Relaxed surfaces of ReCu2Cl6 (Pnn2)

Miller indices refer to the conventional cell with roughly a = 5.7 Å, b = 6.2 Å, c = 10.8 Å. A slab's termination, or an adsorbate's site, needn't be the most stable one. Unless it was free, the lattice is the bulk crystal's, which may come from another functional.

A (100) slab (48 Cl, 16 Cu and 8 Re atoms), relaxed in r2SCAN+rVV10:
72
Lattice="12.4692 0 0 -6.2617 10.7829 0 0 0 25.9722" pbc="T T F"
Cl 8.418 4.106 6.985
Cl -0.947 9.497 6.985
Cl 8.235 0.189 7.43
Cl 5.302 1.975 7.421
Cl -1.131 5.58 7.43
Cl -4.064 7.366 7.421
Cu 7.529 2.342 7.877
Cu -1.836 7.733 7.877
Re 6.185 0.131 8.641
Re -3.181 5.523 8.641
Cl 4.186 0.137 9.912
Cl 10.076 3.676 9.903
Cl 7.29 5.528 9.912
Cl 0.711 9.068 9.903
Cl 0.854 1.666 10.085
Cl 3.957 7.057 10.085
Cl 10.435 0.035 10.155
Cl 7.195 1.658 10.23
Cu 6.162 3.645 10.164
Cl 3.937 3.719 10.16
Cl 1.07 5.427 10.155
Cl -2.17 7.05 10.23
Cu -3.204 9.036 10.164
Cl 7.041 9.11 10.16
Cu -0.208 3.622 10.255
Cu 2.896 9.013 10.255
Re 12.373 0.034 11.506
Re 3.008 5.425 11.506
Cl 1.873 0.131 12.824
Cl 4.977 5.522 12.824
Cl 11.343 1.686 12.862
Cl 2.134 3.74 12.927
Cl 1.977 7.078 12.862
Cl 5.237 9.131 12.927
Cu -0.088 3.646 12.961
Cu 6.146 3.646 13.011
Cl 8.368 3.74 13.045
Cu -3.219 9.038 13.011
Cu 3.015 9.038 12.961
Cl -0.997 9.131 13.045
Cl 8.108 0.131 13.148
Cl 5.108 1.686 13.11
Cl -1.258 5.522 13.148
Cl 8.212 7.078 13.11
Re 6.138 0.034 14.466
Re 9.242 5.425 14.466
Cl 0.96 1.658 15.742
Cu 6.027 3.622 15.717
Cl 4.064 7.05 15.742
Cu -3.339 9.013 15.717
Cl 4.2 0.035 15.817
Cu -0.073 3.645 15.808
Cl 10.172 3.719 15.812
Cl 7.304 5.427 15.817
Cu 3.031 9.036 15.808
Cl 0.806 9.11 15.812
Cl 7.088 1.666 15.887
Cl -2.277 7.057 15.887
Cl 10.42 0.137 16.06
Cl 3.842 3.676 16.07
Cl 1.055 5.528 16.06
Cl 6.945 9.068 16.07
Re -0.05 0.131 17.331
Re 3.054 5.523 17.331
Cu 1.295 2.342 18.096
Cu 4.398 7.733 18.096
Cl 2 0.189 18.542
Cl 5.104 5.58 18.542
Cl -0.933 1.975 18.551
Cl 2.171 7.366 18.551
Cl 2.183 4.106 18.987
Cl 5.287 9.497 18.987

A (100) slab with CO added as an adsorbate (1 C, 48 Cl, 16 Cu, 1 O and 8 Re atoms), relaxed in r2SCAN+rVV10 with the first 44 atoms held:
74
Lattice="6.2074 10.7829 0 -12.4692 0 0 0 0 25.9722" pbc="T T F"
Cl -4.051 4.106 5.735
Cl -0.947 9.497 5.735
Cl -4.234 0.189 6.18
Cl -7.168 1.975 6.171
Cl -1.131 5.58 6.18
Cl -4.064 7.366 6.171
Cu -4.94 2.342 6.627
Cu -1.836 7.733 6.627
Re -6.284 0.131 7.391
Re -3.181 5.523 7.391
Cl -8.283 0.137 8.662
Cl -2.393 3.676 8.653
Cl -5.18 5.528 8.662
Cl 0.711 9.068 8.653
Cl 0.854 1.666 8.835
Cl 3.957 7.057 8.835
Cl -2.034 0.035 8.905
Cu -6.307 3.645 8.914
Cl -8.532 3.719 8.91
Cl 1.07 5.427 8.905
Cu -3.204 9.036 8.914
Cl -5.428 9.11 8.91
Cl -5.274 1.658 8.98
Cu -0.208 3.622 9.005
Cl -2.17 7.05 8.98
Cu 2.896 9.013 9.005
Re -0.096 0.034 10.256
Re 3.008 5.425 10.256
Cl -10.596 0.131 11.574
Cl -1.126 1.686 11.612
Cl -7.492 5.522 11.574
Cl 1.977 7.078 11.612
Cu -0.088 3.646 11.711
Cl 2.134 3.74 11.677
Cu 3.015 9.038 11.711
Cl 5.237 9.131 11.677
Cu -6.323 3.646 11.761
Cl -4.101 3.74 11.795
Cu -3.219 9.038 11.761
Cl -0.997 9.131 11.795
Cl -4.361 0.131 11.898
Cl -7.361 1.686 11.86
Cl -1.258 5.522 11.898
Cl -4.257 7.078 11.86
Re -6.33 0.039 13.202
Re -3.228 5.421 13.216
Cl 0.858 1.611 14.469
Cu -6.505 3.674 14.464
Cl 4.014 7.052 14.541
Cu -3.299 9.009 14.474
Cl -8.263 0.049 14.571
Cl -5.394 1.7 14.624
Cl -2.303 3.702 14.554
Cu -0.062 3.653 14.57
Cl -5.165 5.425 14.572
Cl -2.264 7.043 14.642
Cl 0.871 9.143 14.557
Cl 4.143 10.676 14.75
Cl -8.685 3.649 14.822
Cl 1.023 5.557 14.766
Cl -5.478 9.035 14.842
Cu 2.299 10.246 15.966
Re -0.089 0.072 16.078
Re 3.014 5.528 16.056
Cu -8.022 7.675 16.74
Cu 1.099 2.395 16.777
Cl -10.542 0.262 17.304
Cl -1.095 1.868 17.278
Cl -7.45 5.494 17.338
Cl 2.168 7.371 17.322
Cl 2.032 4.12 17.695
Cl 5.314 9.396 17.735
C 1.978 10.744 17.664
O -4.411 0.275 18.736

A (100) slab with CO added as an adsorbate (1 C, 48 Cl, 16 Cu, 1 O and 8 Re atoms), relaxed in r2SCAN+rVV10 with the first 44 atoms held:
74
Lattice="6.2074 10.7829 0 -12.4692 0 0 0 0 25.9722" pbc="T T F"
Cl -4.051 4.106 5.735
Cl -0.947 9.497 5.735
Cl -4.234 0.189 6.18
Cl -7.168 1.975 6.171
Cl -1.131 5.58 6.18
Cl -4.064 7.366 6.171
Cu -4.94 2.342 6.627
Cu -1.836 7.733 6.627
Re -6.284 0.131 7.391
Re -3.181 5.523 7.391
Cl -8.283 0.137 8.662
Cl -2.393 3.676 8.653
Cl -5.18 5.528 8.662
Cl 0.711 9.068 8.653
Cl 0.854 1.666 8.835
Cl 3.957 7.057 8.835
Cl -2.034 0.035 8.905
Cu -6.307 3.645 8.914
Cl -8.532 3.719 8.91
Cl 1.07 5.427 8.905
Cu -3.204 9.036 8.914
Cl -5.428 9.11 8.91
Cl -5.274 1.658 8.98
Cu -0.208 3.622 9.005
Cl -2.17 7.05 8.98
Cu 2.896 9.013 9.005
Re -0.096 0.034 10.256
Re 3.008 5.425 10.256
Cl -10.596 0.131 11.574
Cl -1.126 1.686 11.612
Cl -7.492 5.522 11.574
Cl 1.977 7.078 11.612
Cu -0.088 3.646 11.711
Cl 2.134 3.74 11.677
Cu 3.015 9.038 11.711
Cl 5.237 9.131 11.677
Cu -6.323 3.646 11.761
Cl -4.101 3.74 11.795
Cu -3.219 9.038 11.761
Cl -0.997 9.131 11.795
Cl -4.361 0.131 11.898
Cl -7.361 1.686 11.86
Cl -1.258 5.522 11.898
Cl -4.257 7.078 11.86
Re -6.326 0.039 13.209
Re -3.223 5.417 13.214
Cl 4.023 7.089 14.418
Cl 0.786 1.6 14.518
Cu -6.503 3.64 14.457
Cu -3.265 9.007 14.475
Cl 0.834 9.115 14.529
Cl -8.278 0.068 14.564
Cl -5.396 1.695 14.625
Cl -2.285 3.706 14.555
Cu -0.037 3.687 14.624
Cl -5.166 5.409 14.57
Cl 1.043 5.602 14.741
Cl -2.267 7.03 14.653
Cl -8.68 3.705 14.823
Cl -5.459 9.003 14.897
Cl 4.077 10.581 14.938
Re 3.055 5.638 16.002
Re -0.12 0.059 16.164
Cu -7.17 7.635 16.225
Cu 2.27 9.732 16.247
Cu 1.127 2.461 16.792
Cl 2.271 7.533 17.196
Cl -10.538 0.315 17.325
Cl -7.401 5.61 17.272
Cl -1.065 1.857 17.361
C -4.352 0.148 17.545
Cl 2.049 4.245 17.65
Cl 5.352 9.3 17.76
O -4.604 0.917 18.336

A (100) slab (48 Cl, 16 Cu and 8 Re atoms), relaxed in r2SCAN+rVV10 with the first 44 atoms held:
72
Lattice="6.2074 10.7829 0 -12.4692 0 0 0 0 25.9722" pbc="T T F"
Cl -4.051 4.106 5.735
Cl -0.947 9.497 5.735
Cl -4.234 0.189 6.18
Cl -7.168 1.975 6.171
Cl -1.131 5.58 6.18
Cl -4.064 7.366 6.171
Cu -4.94 2.342 6.627
Cu -1.836 7.733 6.627
Re -6.284 0.131 7.391
Re -3.181 5.523 7.391
Cl -8.283 0.137 8.662
Cl -2.393 3.676 8.653
Cl -5.18 5.528 8.662
Cl 0.711 9.068 8.653
Cl 0.854 1.666 8.835
Cl 3.957 7.057 8.835
Cl -2.034 0.035 8.905
Cu -6.307 3.645 8.914
Cl -8.532 3.719 8.91
Cl 1.07 5.427 8.905
Cu -3.204 9.036 8.914
Cl -5.428 9.11 8.91
Cl -5.274 1.658 8.98
Cu -0.208 3.622 9.005
Cl -2.17 7.05 8.98
Cu 2.896 9.013 9.005
Re -0.096 0.034 10.256
Re 3.008 5.425 10.256
Cl -10.596 0.131 11.574
Cl -1.126 1.686 11.612
Cl -7.492 5.522 11.574
Cl 1.977 7.078 11.612
Cu -0.088 3.646 11.711
Cl 2.134 3.74 11.677
Cu 3.015 9.038 11.711
Cl 5.237 9.131 11.677
Cu -6.323 3.646 11.761
Cl -4.101 3.74 11.795
Cu -3.219 9.038 11.761
Cl -0.997 9.131 11.795
Cl -4.361 0.131 11.898
Cl -7.361 1.686 11.86
Cl -1.258 5.522 11.898
Cl -4.257 7.078 11.86
Re -6.331 0.034 13.216
Re -3.227 5.426 13.216
Cl -11.512 1.66 14.489
Cu -6.441 3.621 14.468
Cl -8.402 7.053 14.49
Cu -3.337 9.015 14.468
Cl -8.269 0.038 14.567
Cl -5.381 1.665 14.637
Cu -0.07 3.65 14.566
Cl -2.297 3.72 14.563
Cl -5.166 5.429 14.565
Cl -2.278 7.058 14.636
Cu 3.031 9.04 14.572
Cl 0.806 9.11 14.562
Cl -2.051 0.142 14.811
Cl -8.626 3.682 14.82
Cl 1.057 5.535 14.806
Cl -5.522 9.073 14.822
Re -0.051 0.137 16.082
Re 3.055 5.529 16.079
Cu 1.286 2.353 16.839
Cu 4.394 7.741 16.844
Cl -10.471 0.201 17.293
Cl -0.936 1.979 17.303
Cl -7.365 5.588 17.292
Cl 2.168 7.373 17.3
Cl 2.184 4.112 17.734
Cl 5.289 9.503 17.739

A (100) slab with CO added as an adsorbate (1 C, 48 Cl, 16 Cu, 1 O and 8 Re atoms), relaxed in HSE06+D4 with the first 44 atoms held:
74
Lattice="6.2074 10.7829 0 -12.4692 0 0 0 0 25.9722" pbc="T T F"
Cl -4.051 4.106 5.735
Cl -0.947 9.497 5.735
Cl -4.234 0.189 6.18
Cl -7.168 1.975 6.171
Cl -1.131 5.58 6.18
Cl -4.064 7.366 6.171
Cu -4.94 2.342 6.627
Cu -1.836 7.733 6.627
Re -6.284 0.131 7.391
Re -3.181 5.523 7.391
Cl -8.283 0.137 8.662
Cl -2.393 3.676 8.653
Cl -5.18 5.528 8.662
Cl 0.711 9.068 8.653
Cl 0.854 1.666 8.835
Cl 3.957 7.057 8.835
Cl -2.034 0.035 8.905
Cu -6.307 3.645 8.914
Cl -8.532 3.719 8.91
Cl 1.07 5.427 8.905
Cu -3.204 9.036 8.914
Cl -5.428 9.11 8.91
Cl -5.274 1.658 8.98
Cu -0.208 3.622 9.005
Cl -2.17 7.05 8.98
Cu 2.896 9.013 9.005
Re -0.096 0.034 10.256
Re 3.008 5.425 10.256
Cl -10.596 0.131 11.574
Cl -1.126 1.686 11.612
Cl -7.492 5.522 11.574
Cl 1.977 7.078 11.612
Cu -0.088 3.646 11.711
Cl 2.134 3.74 11.677
Cu 3.015 9.038 11.711
Cl 5.237 9.131 11.677
Cu -6.323 3.646 11.761
Cl -4.101 3.74 11.795
Cu -3.219 9.038 11.761
Cl -0.997 9.131 11.795
Cl -4.361 0.131 11.898
Cl -7.361 1.686 11.86
Cl -1.258 5.522 11.898
Cl -4.257 7.078 11.86
Re -6.323 0.037 13.192
Re -3.225 5.412 13.196
Cl -2.328 3.695 14.537
Cl -5.161 5.425 14.546
Cl 3.991 7.081 14.45
Cl 0.821 9.124 14.513
Cl -8.258 0.093 14.557
Cl 0.821 1.63 14.586
Cl -5.382 1.674 14.609
Cu -6.518 3.628 14.586
Cu -3.224 8.994 14.605
Cu -0.072 3.717 14.723
Cl -2.258 6.984 14.662
Cl 1.035 5.636 14.844
Cl -8.721 3.729 14.887
Cl -5.471 9.047 14.879
Cl 4.114 10.651 14.946
Re 3.06 5.67 16.058
Re -0.106 0.083 16.177
Cu -6.987 7.634 16.162
Cu 2.279 9.751 16.24
Cu 1.317 2.438 16.956
Cl 2.305 7.559 17.248
Cl -10.521 0.239 17.348
Cl -7.373 5.639 17.27
Cl -0.993 1.879 17.383
C -4.376 0.209 17.545
Cl 2.105 4.32 17.763
Cl 5.329 9.341 17.756
O -4.638 0.98 18.318
